Relaxed surfaces of Mn2Pd5Sn (Pbam)

Miller indices refer to the conventional cell with roughly a = 5.6 Å, b = 11.0 Å, c = 4.1 Å. A slab's termination, or an adsorbate's site, needn't be the most stable one. Unless it was free, the lattice is the bulk crystal's, which may come from another functional.

A (010) slab with Pd4Sn2 beyond the crystal's formula (4 Mn, 14 Pd and 4 Sn atoms, net moment 0.1 μB), relaxed in r2SCAN:
22
Lattice="4.1144 0 0 0 5.5298 0 0 0 28.1737" pbc="T T F"
Sn 0 1.115 7.35
Pd 0 3.888 7.275
Pd 2.057 2.482 8.535
Pd 2.057 5.228 8.592
Mn 0 3.818 9.835
Pd 0 1.144 10.114
Sn 2.057 5.506 11.326
Pd 2.057 2.745 11.351
Pd 0 4.375 12.606
Mn 0 1.704 12.891
Pd 2.057 0.304 14.035
Pd 2.057 3.069 14.139
Mn 0 4.469 15.282
Pd 0 1.61 15.568
Sn 2.057 2.741 16.848
Pd 2.057 5.51 16.823
Pd 0 3.909 18.06
Mn 0 1.053 18.339
Pd 2.057 2.463 19.582
Pd 2.057 5.247 19.639
Sn 0 3.88 20.824
Pd 0 1.123 20.899

A (010) slab with Pd3Sn3 beyond the crystal's formula (4 Mn, 13 Pd and 5 Sn atoms), relaxed in r2SCAN:
22
Lattice="4.1144 0 0 0 5.5298 0 0 0 28.288" pbc="T T F"
Sn 0 4.511 6.966
Pd 0 1.66 7.514
Pd 2.057 5.479 8.587
Sn 2.057 2.745 8.682
Pd 0 3.918 9.954
Mn 0 1.054 10.192
Pd 2.057 2.44 11.372
Pd 2.057 5.211 11.438
Mn 0 3.812 12.617
Pd 0 1.137 12.876
Sn 2.057 0 14.144
Pd 2.057 2.765 14.144
Pd 0 4.393 15.412
Mn 0 1.718 15.671
Pd 2.057 0.319 16.85
Pd 2.057 3.09 16.915
Mn 0 4.475 18.096
Pd 0 1.612 18.334
Sn 2.057 2.786 19.606
Pd 2.057 0.052 19.701
Pd 0 3.87 20.774
Sn 0 1.019 21.322

A (010) slab with Pd9Sn3 beyond the crystal's formula (10 Mn, 34 Pd and 8 Sn atoms, net moment 8.9 μB), relaxed in r2SCAN:
52
Lattice="4.1144 0 0 0 11.0595 0 0 0 33.2461" pbc="T T F"
Sn 2.057 8.193 8.312
Sn 2.057 2.571 8.525
Pd 2.057 10.877 8.483
Pd 2.057 5.538 8.556
Pd 0 9.387 9.624
Pd 0 1.16 9.716
Pd 0 3.955 9.723
Mn 0 6.617 9.898
Pd 2.057 8.013 11.09
Pd 2.057 2.493 11.191
Pd 2.057 10.781 11.196
Pd 2.057 5.253 11.252
Mn 0 9.393 12.284
Mn 0 3.856 12.365
Pd 0 1.188 12.593
Pd 0 6.735 12.621
Sn 2.057 0.035 13.844
Pd 2.057 2.811 13.932
Sn 2.057 5.58 13.901
Pd 2.057 8.34 13.892
Pd 0 9.953 15.135
Pd 0 4.434 15.173
Mn 0 1.747 15.381
Mn 0 7.292 15.421
Pd 2.057 0.362 16.537
Pd 2.057 5.893 16.589
Pd 2.057 3.129 16.682
Pd 2.057 8.656 16.68
Mn 0 10.044 17.831
Mn 0 4.528 17.854
Pd 0 1.666 18.07
Pd 0 7.195 18.112
Pd 2.057 0.047 19.296
Sn 2.057 2.812 19.359
Pd 2.057 5.58 19.367
Sn 2.057 8.337 19.386
Pd 0 3.974 20.639
Pd 0 9.493 20.632
Mn 0 1.097 20.882
Mn 0 6.637 20.961
Pd 2.057 2.498 22.006
Pd 2.057 8.026 22.036
Pd 2.057 10.797 22.042
Pd 2.057 5.258 22.164
Mn 0 3.866 23.36
Pd 0 1.204 23.527
Pd 0 9.468 23.511
Pd 0 6.635 23.621
Pd 2.057 2.788 24.701
Sn 2.057 10.877 24.708
Pd 2.057 8.129 24.751
Sn 2.057 5.445 24.942

A (010) slab with PdSn beyond the crystal's formula (4 Mn, 11 Pd and 3 Sn atoms), relaxed in r2SCAN:
18
Lattice="4.1144 0 0 0 5.5298 0 0 0 25.2333" pbc="T T F"
Sn 2.057 2.77 7.073
Pd 2.057 0.055 7.29
Pd 0 3.888 8.407
Mn 0 1.078 8.621
Pd 2.057 2.436 9.821
Pd 2.057 5.203 9.966
Mn 0 3.81 11.07
Pd 0 1.159 11.346
Sn 2.057 0 12.617
Pd 2.057 2.765 12.617
Pd 0 4.371 13.887
Mn 0 1.72 14.163
Pd 2.057 0.326 15.267
Pd 2.057 3.094 15.412
Mn 0 4.452 16.612
Pd 0 1.643 16.826
Pd 2.057 5.475 17.944
Sn 2.057 2.76 18.16

A (010) slab with Pd4Sn2 beyond the crystal's formula (8 Mn, 24 Pd and 6 Sn atoms), relaxed in r2SCAN:
38
Lattice="4.1144 0 0 0 11.0595 0 0 0 27.7695" pbc="T T F"
Pd 0 1.255 7.46
Sn 2.057 5.489 8.313
Sn 2.057 10.936 8.268
Pd 2.057 2.795 8.528
Pd 2.057 8.174 8.547
Pd 0 4.403 9.682
Pd 0 9.893 9.656
Mn 0 7.192 9.894
Mn 0 1.711 9.968
Pd 2.057 0.314 11.062
Pd 2.057 5.847 11.079
Pd 2.057 3.081 11.247
Pd 2.057 8.612 11.219
Mn 0 4.484 12.339
Mn 0 10.014 12.317
Pd 0 1.602 12.645
Pd 0 7.137 12.609
Pd 2.057 0.001 13.884
Sn 2.057 2.768 13.898
Pd 2.057 5.53 13.884
Sn 2.057 8.293 13.87
Pd 0 9.458 15.124
Pd 0 3.924 15.159
Mn 0 6.577 15.43
Mn 0 1.047 15.451
Pd 2.057 2.448 16.549
Pd 2.057 7.98 16.521
Pd 2.057 5.213 16.69
Pd 2.057 10.747 16.706
Mn 0 9.35 17.801
Mn 0 3.868 17.874
Pd 0 1.168 18.113
Pd 0 6.657 18.086
Pd 2.057 2.887 19.222
Pd 2.057 8.266 19.24
Sn 2.057 0.125 19.5
Sn 2.057 5.571 19.455
Pd 0 9.805 20.309

A (010) slab with Pd3Sn beyond the crystal's formula (4 Mn, 13 Pd and 3 Sn atoms), relaxed in r2SCAN:
20
Lattice="4.1144 0 0 0 5.5298 0 0 0 27.7695" pbc="T T F"
Pd 0 1.53 7.438
Sn 2.057 2.91 8.241
Pd 2.057 0.039 8.526
Pd 0 3.927 9.662
Mn 0 1.077 9.964
Pd 2.057 2.458 11.055
Pd 2.057 5.217 11.235
Mn 0 3.809 12.319
Pd 0 1.161 12.639
Sn 2.057 0.001 13.885
Pd 2.057 2.766 13.885
Pd 0 4.37 15.131
Mn 0 1.721 15.451
Pd 2.057 0.314 16.535
Pd 2.057 3.073 16.715
Mn 0 4.453 17.806
Pd 0 1.604 18.108
Pd 2.057 5.491 19.244
Sn 2.057 2.62 19.529
Pd 0 4 20.333

A (041) slab (20 Mn, 50 Pd and 10 Sn atoms), relaxed in r2SCAN:
80
Lattice="5.5298 0 0 0 19.7693 0 0 0 23.6618" pbc="T T F"
Sn 2.736 7.841 7.074
Sn 0.029 17.725 7.074
Mn 4.517 5.224 7.207
Mn 3.778 15.108 7.207
Pd 4.424 0.383 7.258
Pd 0.319 2.828 7.348
Pd 0.001 7.791 7.323
Pd 3.871 10.268 7.258
Pd 2.446 12.713 7.348
Pd 2.764 17.676 7.323
Mn 1.711 0.496 7.389
Pd 3.096 2.872 7.396
Pd 1.657 5.411 7.434
Mn 1.054 10.381 7.389
Pd 5.199 12.757 7.396
Pd 1.108 15.295 7.434
Mn 4.489 1.809 9.427
Pd 3.857 6.801 9.417
Mn 3.806 11.694 9.427
Pd 4.437 16.686 9.417
Pd 2.418 9.256 9.483
Pd 0.346 19.14 9.483
Sn 2.767 4.362 9.575
Pd 5.526 4.38 9.602
Mn 1.027 6.931 9.64
Pd 5.189 9.335 9.59
Sn 5.528 14.247 9.575
Pd 2.768 14.264 9.602
Mn 1.738 16.816 9.64
Pd 3.105 19.22 9.59
Pd 1.617 1.936 9.667
Pd 1.148 11.82 9.667
Mn 3.8 8.258 11.666
Mn 4.495 18.143 11.666
Pd 0 0.931 11.831
Sn 2.765 0.931 11.831
Pd 3.897 3.351 11.771
Pd 2.412 5.843 11.783
Sn 0 10.816 11.831
Pd 2.765 10.816 11.831
Pd 4.398 13.236 11.771
Pd 0.353 15.728 11.783
Pd 5.177 5.903 11.879
Pd 1.132 8.396 11.891
Pd 3.118 15.788 11.879
Pd 1.633 18.28 11.891
Mn 1.035 3.488 11.996
Mn 1.73 13.373 11.996
Mn 3.792 4.815 14.021
Pd 4.382 9.811 13.995
Mn 4.503 14.7 14.022
Pd 3.913 19.696 13.995
Pd 2.424 2.411 14.072
Sn 0.002 7.385 14.087
Pd 2.761 7.367 14.06
Pd 0.341 12.296 14.072
Pd 0.004 17.252 14.06
Sn 2.763 17.269 14.086
Mn 1.041 0.053 14.235
Pd 5.183 2.491 14.178
Pd 1.093 4.946 14.244
Mn 1.724 9.938 14.235
Pd 3.111 12.376 14.178
Pd 1.672 14.83 14.244
Pd 4.422 6.336 16.228
Pd 3.872 16.221 16.228
Mn 3.819 1.366 16.273
Pd 2.766 3.955 16.339
Pd 0.331 8.874 16.266
Pd 3.084 8.918 16.314
Mn 4.476 11.25 16.273
Pd 5.529 13.84 16.339
Pd 2.434 18.759 16.266
Pd 5.211 18.803 16.314
Pd 1.106 1.479 16.404
Pd 1.659 11.364 16.404
Mn 1.752 6.523 16.455
Mn 1.013 16.408 16.454
Sn 5.501 3.906 16.588
Sn 2.794 13.791 16.588

A (201) slab (20 Mn, 50 Pd and 10 Sn atoms), relaxed in r2SCAN:
80
Lattice="9.9142 0 0 0 10.9533 0 0 0 23.9967" pbc="T T F"
Mn 7.068 1.562 7.175
Pd 9.546 2.667 7.218
Pd 4.589 2.81 7.218
Mn 2.111 3.915 7.175
Sn 4.833 5.52 7.212
Sn 9.79 10.91 7.212
Pd 2.235 1.242 7.31
Pd 7.192 4.235 7.31
Pd 4.802 0.056 7.538
Pd 9.759 5.421 7.538
Pd 2.47 6.713 7.661
Mn 7.48 6.996 7.671
Pd 4.948 8.173 7.703
Pd 9.905 8.257 7.703
Mn 2.523 9.434 7.671
Pd 7.428 9.717 7.661
Pd 8.7 1.208 9.474
Mn 3.675 1.559 9.453
Pd 6.161 2.698 9.459
Pd 1.204 2.778 9.459
Mn 8.632 3.918 9.453
Pd 3.743 4.269 9.474
Sn 6.337 0.002 9.717
Sn 1.38 5.475 9.717
Pd 6.324 5.498 9.692
Pd 1.367 10.932 9.692
Pd 8.937 6.75 9.925
Mn 4.047 7 9.924
Mn 9.004 9.43 9.924
Pd 3.979 9.68 9.925
Pd 1.555 8.169 9.968
Pd 6.512 8.261 9.968
Mn 0.256 1.524 11.707
Pd 2.751 2.707 11.739
Pd 7.708 2.77 11.739
Mn 5.213 3.952 11.707
Pd 5.275 1.268 11.815
Pd 0.318 4.209 11.815
Sn 2.919 0 11.998
Pd 7.876 0 11.998
Pd 2.919 5.477 11.998
Sn 7.876 5.477 11.998
Pd 5.52 6.745 12.182
Pd 0.563 9.685 12.182
Mn 0.624 7.001 12.289
Pd 3.087 8.247 12.258
Pd 8.044 8.183 12.258
Mn 5.582 9.429 12.289
Pd 9.24 2.692 14.028
Pd 4.283 2.784 14.028
Pd 1.858 1.274 14.072
Mn 6.748 1.524 14.073
Mn 1.791 3.953 14.073
Pd 6.815 4.203 14.072
Pd 4.47 0.021 14.305
Sn 4.457 5.479 14.28
Pd 9.428 5.455 14.305
Sn 9.415 10.951 14.28
Pd 2.094 6.685 14.522
Mn 7.12 7.036 14.544
Pd 4.634 8.175 14.538
Pd 9.591 8.255 14.538
Mn 2.163 9.394 14.544
Pd 7.052 9.745 14.522
Pd 8.325 1.236 16.336
Mn 3.315 1.519 16.325
Pd 5.847 2.696 16.294
Pd 0.89 2.78 16.294
Mn 8.272 3.958 16.325
Pd 3.368 4.241 16.336
Pd 5.993 5.532 16.459
Pd 1.036 10.898 16.459
Pd 8.56 6.718 16.687
Pd 3.603 9.712 16.687
Sn 5.963 0.043 16.785
Sn 1.006 5.433 16.785
Mn 3.727 7.039 16.822
Pd 1.249 8.144 16.779
Pd 6.206 8.286 16.779
Mn 8.684 9.391 16.822

A (001) slab (12 Mn, 30 Pd and 6 Sn atoms), relaxed in r2SCAN with the first 16 atoms held:
48
Lattice="5.5298 0 0 0 10.9533 0 0 0 24.566" pbc="T T F"
Pd 3.913 1.268 11.254
Mn 1.059 1.527 11.254
Mn 3.824 3.949 11.254
Pd 1.148 4.209 11.254
Pd 4.382 6.745 11.254
Mn 1.706 7.004 11.254
Mn 4.471 9.426 11.254
Pd 1.617 9.685 11.254
Pd 0 0 13.312
Sn 2.765 0 13.312
Pd 2.46 2.698 13.312
Pd 5.225 2.779 13.312
Sn 0 5.477 13.312
Pd 2.765 5.477 13.312
Pd 0.304 8.175 13.312
Pd 3.069 8.255 13.312
Mn 1.039 1.516 7.144
Mn 3.804 3.961 7.144
Mn 1.727 6.992 7.144
Mn 4.492 9.437 7.144
Pd 3.856 1.224 7.188
Pd 1.091 4.253 7.188
Pd 4.439 6.701 7.188
Pd 1.674 9.729 7.188
Pd 0 0 9.183
Sn 2.765 0 9.227
Pd 2.427 2.706 9.167
Pd 5.192 2.771 9.167
Sn 0 5.477 9.227
Pd 2.765 5.477 9.183
Pd 0.338 8.182 9.167
Pd 3.103 8.248 9.167
Pd 3.872 1.223 15.377
Mn 1.039 1.537 15.383
Mn 3.803 3.94 15.383
Pd 1.107 4.254 15.377
Pd 4.423 6.699 15.377
Mn 1.726 7.014 15.383
Mn 4.491 9.416 15.383
Pd 1.658 9.731 15.377
Pd 0 0 17.3
Pd 2.403 2.654 17.308
Pd 5.168 2.823 17.308
Pd 2.765 5.477 17.3
Pd 0.362 8.13 17.308
Pd 3.127 8.3 17.308
Sn 2.765 0 17.604
Sn 0 5.477 17.604

A (120) slab (12 Mn, 30 Pd and 6 Sn atoms, net moment 0.3 μB), relaxed in r2SCAN with the first 21 atoms held:
48
Lattice="4.1144 0 0 0 15.5656 0 0 0 25.8383" pbc="T T F"
Pd 2.057 5.686 10.846
Mn 0 7.535 10.916
Pd 2.057 2.04 11.031
Sn 2.057 9.822 11.031
Mn 0 12.109 11.147
Pd 2.057 13.958 11.217
Mn 0 0.213 11.371
Pd 2.057 7.708 12.734
Pd 0 9.746 12.74
Pd 0 5.712 12.883
Sn 2.057 4.004 12.977
Pd 2.057 11.787 12.977
Pd 0 2.296 13.07
Pd 2.057 0.301 13.22
Pd 0 13.828 13.214
Mn 0 7.796 14.582
Pd 2.057 9.615 14.737
Mn 0 11.464 14.807
Pd 2.057 5.969 14.922
Sn 2.057 13.751 14.922
Mn 0 0.473 15.038
Sn 2.057 5.792 7.139
Pd 2.057 13.5 7.279
Mn 0 8.162 7.36
Pd 2.057 10.031 7.412
Mn 0 11.84 7.51
Pd 0 5.828 8.846
Sn 2.057 0.098 8.887
Pd 2.057 3.755 8.874
Pd 0 1.735 9.111
Pd 2.057 7.831 9.067
Pd 0 13.969 9.212
Pd 0 9.885 9.333
Pd 2.057 11.917 9.396
Mn 0 3.871 10.649
Pd 2.057 2.343 15.1
Mn 0 4.147 15.322
Pd 0 13.665 16.566
Pd 0 9.607 16.736
Pd 2.057 11.558 16.67
Pd 2.057 0.219 16.839
Pd 0 6.319 16.839
Pd 0 2.141 17.025
Pd 2.057 4.242 17.017
Sn 2.057 7.956 17.007
Mn 0 11.793 18.361
Pd 2.057 13.598 18.481
Mn 0 15.461 18.477

A (211) slab (20 Mn, 50 Pd and 10 Sn atoms, net moment 0.1 μB), relaxed in r2SCAN with the first 31 atoms held:
80
Lattice="9.9142 0 0 3.415 11.1911 0 0 0 25.385" pbc="T T F"
Pd 3.724 2.983 10.605
Sn 1.377 4.184 11.056
Pd 6.334 4.184 11.056
Pd 8.943 5.385 11.507
Mn 4.036 5.624 11.632
Pd 11.461 6.773 11.857
Pd 6.504 6.852 11.873
Mn 8.993 7.994 12.129
Pd 3.986 8.263 12.11
Sn 6.334 9.544 12.179
Pd 11.291 9.544 12.179
Pd 8.682 10.825 12.248
Mn 3.675 11.094 12.229
Pd 2.749 1.045 12.485
Pd 7.706 1.124 12.502
Mn 5.217 2.273 12.726
Pd 10.224 2.512 12.851
Pd 2.919 3.713 13.302
Sn 7.876 3.713 13.302
Pd 5.528 4.914 13.753
Mn 10.535 5.153 13.878
Pd 8.046 6.302 14.103
Pd 3.089 6.381 14.119
Mn 5.578 7.523 14.375
Pd 10.485 7.792 14.356
Sn 2.919 9.073 14.425
Pd 7.876 9.073 14.425
Pd 5.267 10.355 14.495
Mn 10.174 10.623 14.475
Pd 9.248 0.575 14.731
Pd 4.291 0.654 14.748
Mn 10.833 6.613 7.304
Pd 8.397 7.792 7.496
Pd 3.354 7.869 7.525
Sn 3.27 10.518 7.481
Mn 5.922 8.977 7.708
Pd 10.817 9.273 7.693
Pd 2.218 0.535 7.846
Mn 7.061 0.87 7.782
Pd 8.194 10.53 7.833
Pd 9.544 1.96 8.045
Pd 4.572 2.062 8.067
Mn 2.093 3.184 8.221
Pd 7.214 3.444 8.437
Sn 4.848 4.661 8.648
Pd 9.776 4.617 8.807
Pd 2.505 5.769 9.229
Mn 7.487 6.047 9.283
Pd 5.016 7.173 9.568
Pd 9.922 7.292 9.672
Mn 12.407 8.444 9.877
Pd 7.391 8.693 9.905
Pd 4.762 9.975 9.925
Pd 8.698 0.053 9.967
Mn 3.66 0.374 10.009
Sn 9.747 10.013 9.96
Pd 6.161 1.512 10.244
Pd 1.196 1.588 10.266
Mn 8.637 2.712 10.482
Mn 1.809 1.797 15
Pd 6.797 2.055 15.057
Pd 9.43 3.25 15.5
Sn 4.433 3.295 15.621
Pd 2.068 4.437 16
Mn 7.109 4.736 16.132
Pd 4.655 5.865 16.321
Pd 9.611 5.916 16.374
Pd 7.02 7.373 16.541
Mn 2.168 7.034 16.594
Pd 4.446 8.581 16.565
Pd 11.747 9.836 16.682
Mn 6.747 10.095 16.722
Sn 9.396 8.558 16.838
Pd 5.861 0.038 16.91
Pd 0.892 0.164 16.946
Mn 8.294 1.292 17.19
Pd 3.387 1.505 17.249
Pd 6.07 2.731 17.613
Sn 1.077 2.701 17.817
Pd 8.612 3.787 18.022

A (221) slab (20 Mn, 50 Pd and 10 Sn atoms), relaxed in r2SCAN:
80
Lattice="9.9142 0 0 -3.0843 11.876 0 0 0 25.3032" pbc="T T F"
Mn 0.971 6.016 7.374
Pd -1.474 7.044 7.759
Pd 3.396 7.185 7.808
Pd 7.22 2.762 7.94
Mn 5.961 8.18 8.154
Pd 0.927 8.521 8.225
Sn 3.291 9.795 8.184
Sn 4.82 3.741 8.336
Pd -0.176 3.816 8.5
Pd -1.7 9.671 8.574
Pd 5.659 10.859 8.761
Mn 0.575 11.214 8.788
Pd 2.527 4.818 9.11
Pd 6.149 0.405 9.163
Mn 7.488 5.043 9.211
Pd 1.177 0.433 9.27
Mn 8.662 1.499 9.663
Pd 5.037 6.078 9.672
Pd 3.757 1.781 9.832
Pd 0.027 6.203 9.851
Mn 2.494 7.273 10.212
Pd 7.401 7.505 10.285
Sn 1.397 2.827 10.435
Pd 6.351 2.834 10.542
Pd 4.771 8.768 10.495
Sn -0.167 8.797 10.596
Pd 2.201 10.024 10.742
Mn 7.067 10.317 10.895
Pd -0.952 3.905 11.245
Pd -0.354 11.385 11.324
Pd 4.606 11.459 11.334
Mn 4.058 4.121 11.361
Mn 5.204 0.646 11.761
Pd 1.571 5.175 11.858
Pd 6.526 5.274 11.861
Pd 0.31 0.905 11.995
Pd 4 6.624 12.316
Mn -0.907 6.349 12.388
Pd 2.919 1.947 12.652
Sn 7.876 1.947 12.652
Pd 1.377 7.885 12.652
Sn 6.334 7.885 12.652
Mn 3.66 9.421 12.916
Pd -1.247 9.145 12.988
Pd 5.528 2.989 13.309
Pd 6.142 10.496 13.443
Pd 1.182 10.595 13.445
Mn 0.633 3.248 13.543
Mn -1.304 11.649 13.943
Pd 8.062 4.311 13.97
Pd 3.107 4.385 13.98
Pd 3.706 11.864 14.059
Mn 5.601 5.453 14.409
Pd 0.553 5.746 14.562
Sn 2.921 6.973 14.708
Pd 9.402 1.06 14.762
Pd 7.896 7.003 14.808
Sn 4.441 1.066 14.868
Pd 5.267 8.265 15.019
Mn 0.259 8.497 15.092
Pd 2.081 2.113 15.472
Pd 2.727 9.567 15.453
Mn 7.089 2.395 15.641
Pd -2.284 9.692 15.632
Pd 4.661 3.461 16.034
Pd -0.311 3.488 16.141
Mn 5.179 10.727 16.093
Pd 0.227 10.952 16.194
Mn 2.179 4.556 16.515
Pd 7.009 4.911 16.543
Pd 4.454 6.099 16.73
Pd 6.014 0.078 16.804
Sn 1.017 0.153 16.968
Sn -0.537 5.975 17.12
Pd 1.827 7.249 17.079
Mn 6.707 7.589 17.15
Pd 8.53 1.132 17.365
Pd -0.642 8.585 17.496
Pd 4.227 8.725 17.545
Mn 1.783 9.754 17.93

A (110) slab (12 Mn, 30 Pd and 6 Sn atoms, net moment 0.5 μB), relaxed in r2SCAN with the first 21 atoms held:
48
Lattice="4.1144 0 0 0 12.27 0 0 0 29.1986" pbc="T T F"
Pd 0 1.745 11.695
Mn 0 8.363 12.076
Pd 2.057 3.685 12.186
Pd 2.057 10.094 12.729
Pd 0 5.616 12.838
Mn 0 11.771 13.453
Pd 2.057 1.341 13.71
Pd 2.057 7.476 13.71
Mn 0 3.182 13.967
Pd 0 9.337 14.582
Pd 2.057 4.859 14.69
Pd 2.057 11.268 15.234
Mn 0 6.59 15.343
Pd 0 0.938 15.725
Sn 2.057 2.587 16.178
Sn 2.057 8.722 16.178
Pd 0 4.237 16.631
Mn 0 10.855 17.013
Pd 2.057 6.177 17.122
Pd 2.057 0.316 17.666
Pd 0 8.108 17.774
Mn 0 5.776 7.331
Pd 2.057 7.537 7.89
Pd 0 3.203 8.068
Mn 0 9.298 8.478
Pd 2.057 4.933 8.811
Mn 0 0.671 8.94
Pd 2.057 11.147 8.874
Pd 2.057 2.256 9.671
Pd 0 6.876 9.69
Pd 2.057 8.801 10.297
Mn 0 4.084 10.428
Pd 0 10.716 10.783
Sn 2.057 6.236 11.25
Sn 2.057 0.101 11.255
Mn 0 1.991 18.448
Pd 2.057 3.845 18.643
Pd 2.057 9.987 18.641
Mn 0 5.663 18.926
Pd 0 11.82 19.525
Pd 2.057 7.34 19.578
Pd 2.057 1.534 20.159
Mn 0 9.151 20.256
Pd 0 3.529 20.589
Sn 2.057 5.064 21.25
Sn 2.057 11.325 21.187
Pd 0 6.735 21.391
Pd 2.057 8.782 21.839

A (211) slab (20 Mn, 50 Pd and 10 Sn atoms, net moment 0.2 μB), relaxed in r2SCAN with the first 28 atoms held:
80
Lattice="9.9142 0 0 3.415 11.1911 0 0 0 25.0598" pbc="T T F"
Mn 5.217 2.273 10.605
Pd 10.224 2.512 10.731
Pd 2.919 3.713 11.181
Sn 7.876 3.713 11.181
Pd 5.528 4.914 11.632
Mn 10.535 5.153 11.758
Pd 8.046 6.302 11.982
Pd 3.089 6.381 11.999
Pd 10.485 7.792 12.235
Mn 5.578 7.523 12.254
Sn 2.919 9.073 12.305
Pd 7.876 9.073 12.305
Pd 5.267 10.355 12.374
Mn 10.174 10.623 12.355
Pd 9.248 0.575 12.611
Pd 4.291 0.654 12.627
Mn 1.802 1.803 12.851
Pd 6.809 2.041 12.977
Sn 4.461 3.243 13.428
Pd 9.418 3.243 13.428
Pd 2.113 4.444 13.878
Mn 7.12 4.682 14.004
Pd 4.631 5.832 14.228
Pd 9.588 5.91 14.245
Mn 2.163 7.053 14.5
Pd 7.071 7.322 14.481
Pd 4.461 8.603 14.551
Sn 9.418 8.603 14.551
Pd 2.585 6.007 7.339
Mn 7.428 6.154 7.416
Pd 4.986 7.314 7.605
Pd 9.913 7.36 7.601
Sn 9.781 10.039 7.615
Mn 12.431 8.563 7.814
Pd 7.436 8.787 7.822
Mn 3.657 0.404 7.906
Pd 4.804 10.053 7.946
Pd 8.721 0.079 7.967
Pd 6.13 1.491 8.168
Pd 1.154 1.569 8.191
Mn 8.584 2.719 8.339
Pd 3.794 2.986 8.542
Sn 1.398 4.152 8.776
Pd 6.366 4.152 8.925
Pd 8.99 5.306 9.355
Mn 4.089 5.579 9.44
Pd 11.467 6.74 9.769
Pd 6.518 6.827 9.793
Mn 9.005 7.978 9.98
Pd 3.983 8.233 10.034
Sn 6.341 9.542 10.08
Pd 11.265 9.533 10.064
Pd 8.701 10.787 10.093
Mn 3.668 11.091 10.13
Pd 2.754 1.046 10.366
Pd 7.697 1.128 10.387
Pd 11.775 9.897 14.597
Mn 6.749 10.126 14.624
Pd 5.826 0.108 14.829
Pd 0.873 0.19 14.852
Mn 8.298 1.328 15.111
Pd 3.376 1.584 15.178
Sn 1.014 2.824 15.73
Pd 5.973 2.78 15.699
Pd 8.563 3.959 16.12
Mn 3.756 4.22 16.348
Pd 11.182 5.377 16.446
Pd 6.222 5.45 16.457
Mn 8.693 6.558 16.721
Pd 3.611 6.883 16.656
Pd 10.954 8.1 16.68
Pd 8.334 9.365 16.809
Mn 3.322 9.621 16.836
Sn 5.979 8.083 16.965
Pd 5.846 10.745 17.027
Pd 10.784 10.87 17.05
Mn 4.859 0.823 17.266
Pd 9.846 1.035 17.349
Pd 2.611 2.224 17.718
Sn 7.503 2.234 17.869

A (010) slab (8 Mn, 20 Pd and 4 Sn atoms), relaxed in r2SCAN:
32
Lattice="5.5298 0 0 0 8.2288 0 0 0 25.2333" pbc="T T F"
Sn 2.756 6.172 7.161
Pd 0.067 6.172 7.373
Pd 3.855 0.009 8.511
Pd 3.855 4.105 8.511
Mn 1.071 0.053 8.667
Mn 1.071 4.062 8.667
Pd 2.468 2.057 9.785
Pd 5.223 2.057 9.86
Pd 2.386 6.172 9.853
Pd 5.169 6.172 10.013
Mn 3.803 0.008 11.086
Mn 3.803 4.106 11.086
Pd 1.143 0.009 11.353
Pd 1.143 4.105 11.353
Pd 2.759 2.057 12.596
Sn 5.506 2.057 12.575
Pd 2.771 6.172 12.638
Sn 0.024 6.172 12.658
Pd 4.387 4.124 13.88
Pd 4.387 8.219 13.88
Mn 1.727 4.123 14.147
Mn 1.727 8.221 14.147
Pd 0.36 2.057 15.22
Pd 3.143 2.057 15.38
Pd 0.307 6.172 15.374
Pd 3.062 6.172 15.448
Mn 4.459 4.167 16.566
Mn 4.459 8.176 16.566
Pd 1.674 4.124 16.722
Pd 1.674 8.22 16.722
Pd 5.463 2.057 17.86
Sn 2.774 2.057 18.072

A (121) slab (16 Mn, 40 Pd and 8 Sn atoms, net moment 0.1 μB), relaxed in r2SCAN with the first 24 atoms held:
64
Lattice="6.8925 0 0 -1.9804 12.789 0 0 0 25.5884" pbc="T T F"
Pd -1.297 10.965 11.209
Pd 0.984 12.707 11.246
Pd 5.357 1.547 11.313
Pd 0.99 2.987 11.381
Pd 3.516 4.426 11.448
Sn 3.446 9.381 11.381
Pd 5.909 6.056 11.516
Pd 1.297 7.797 11.553
Mn 0.612 0.5 12.547
Pd 3.202 11.786 12.618
Mn 0.849 10.363 12.71
Sn 3.208 2.135 12.794
Pd -1.228 8.529 12.794
Mn 3.587 6.695 12.878
Mn 5.805 3.769 13.041
Pd 1.234 5.272 12.971
Pd 3.139 9.261 14.036
Pd -1.472 11.003 14.073
Pd 0.921 12.632 14.14
Pd 5.427 1.283 14.208
Sn 0.99 7.677 14.208
Pd 1.06 2.722 14.276
Pd 3.453 4.352 14.343
Pd 5.734 6.093 14.38
Pd 3.536 11.876 7.347
Mn 1.594 10.094 7.392
Mn 3.86 7.173 7.54
Pd -0.743 8.724 7.509
Sn -1.022 11.205 8.365
Pd 5.347 1.596 8.509
Pd 1.177 12.629 8.455
Pd 0.975 3.295 8.612
Pd 3.399 4.734 8.628
Pd -0.845 6.189 8.647
Pd 1.514 7.721 8.659
Pd 3.752 9.493 8.747
Mn 3.064 2.193 9.694
Pd 0.751 0.707 9.773
Sn 5.634 3.868 9.85
Mn 3.322 12.067 9.918
Pd 1.197 10.219 10.008
Mn 1.353 5.472 10.145
Mn -0.845 8.409 10.067
Pd 3.691 6.976 10.182
Pd 0.738 10.076 15.407
Mn 3.073 11.595 15.384
Mn 5.285 8.64 15.515
Pd 3.233 6.822 15.562
Sn 0.78 0.43 15.701
Mn 1.11 4.993 15.721
Pd 5.676 3.559 15.811
Mn 3.377 2.067 15.915
Pd 0.707 7.5 16.854
Pd 2.917 9.282 16.924
Pd 5.49 0.966 17.034
Pd -1.582 10.907 16.965
Pd 1.015 12.32 16.994
Pd 1.078 2.686 17.058
Pd 3.26 4.464 17.11
Sn 5.525 5.834 17.213
Mn 2.885 6.91 18.148
Pd 5.204 8.323 18.065
Mn 0.576 9.845 18.072
Sn 3.151 11.494 18.415
